Relaxed surfaces of WSi2 (I4/mmm)

Miller indices refer to the conventional cell with roughly a = 3.2 Å, c = 7.8 Å. A slab's termination, or an adsorbate's site, needn't be the most stable one. Unless it was free, the lattice is the bulk crystal's, which may come from another functional.

A (110) slab with C added as an adsorbate (CSi24W12), relaxed in RPBE with the first 18 atoms held:
37
Lattice="-6.8288 3.966 0 -0.0406 -7.932 0 0 0 21.6195" pbc="T T F"
Si -4.622 -2.619 6.063
Si -0.056 -2.619 6.063
Si -6.814 -1.347 6.063
Si -2.247 -1.347 6.063
Si -2.319 1.347 6.063
Si -4.51 2.619 6.063
W -2.303 -3.966 6.251
W -4.566 0 6.251
W 0 0 6.251
Si -1.166 -4.627 8.4
Si -3.441 -3.305 8.4
W -5.718 -1.983 8.433
W -1.152 -1.983 8.433
Si -3.429 -0.661 8.4
Si -5.704 0.661 8.4
Si -1.138 0.661 8.4
W -3.414 1.983 8.433
Si -5.691 3.305 8.4
Si -2.301 -6.603 10.699
W -6.868 -3.966 10.684
W -2.293 -3.963 10.683
Si -4.576 -2.651 10.729
Si -6.853 -1.317 10.746
Si -2.29 -1.313 10.729
W -4.573 -0.002 10.683
Si -6.841 1.317 10.744
Si -4.566 2.638 10.7
W -3.452 -5.947 12.829
W -5.637 -1.997 12.913
W -1.226 -1.965 12.911
Si -1.111 -7.248 13.044
Si -3.457 -3.549 13.041
Si -3.413 -0.412 13.046
Si -5.757 3.288 13.046
Si -1.175 -4.661 13.08
Si -5.694 0.699 13.079
C -3.425 -1.982 13.899

A (110) slab with C added as an adsorbate (CSi24W12), relaxed in RPBE with the first 18 atoms held:
37
Lattice="-6.8288 3.966 0 -0.0406 -7.932 0 0 0 21.6195" pbc="T T F"
Si -4.622 -2.619 6.063
Si -0.056 -2.619 6.063
Si -6.814 -1.347 6.063
Si -2.247 -1.347 6.063
Si -2.319 1.347 6.063
Si -4.51 2.619 6.063
W -2.303 -3.966 6.251
W -4.566 0 6.251
W 0 0 6.251
Si -1.166 -4.627 8.4
Si -3.441 -3.305 8.4
W -5.718 -1.983 8.433
W -1.152 -1.983 8.433
Si -3.429 -0.661 8.4
Si -5.704 0.661 8.4
Si -1.138 0.661 8.4
W -3.414 1.983 8.433
Si -5.691 3.305 8.4
Si -0.03 -5.289 10.74
W -2.303 -3.966 10.679
Si -4.579 -2.647 10.74
Si -0.017 -2.644 10.675
Si -2.289 -1.325 10.675
W -4.568 -0.004 10.698
W -0.003 -0.005 10.672
Si -2.271 1.317 10.746
Si -4.56 2.646 10.746
W -1.153 -1.986 12.84
W -5.703 -1.957 12.902
W -3.433 1.952 12.926
Si -1.126 -7.288 13.044
Si -5.772 -4.59 13.044
Si -1.233 -4.638 13.073
Si -3.417 -3.37 13.073
Si -3.302 -0.832 13.068
Si -5.915 0.685 13.068
C -4.405 0.277 14.008
